Relaxed crystal structures

HgMoO4 (P2/c), relaxed in r2SCAN:
{"group": "P2/c", "cell": {"a": 5.204, "b": 5.912, "c": 5.078, "beta": 90.68}, "sites": [["Hg", "2e", 0, 0.2199, 0.25], ["Mo", "2f", 0.5, 0.6892, 0.25], ["O", "4g", 0.2673, 0.1271, 0.6153], ["O", "4g", 0.3037, 0.4063, 0.0425]]}
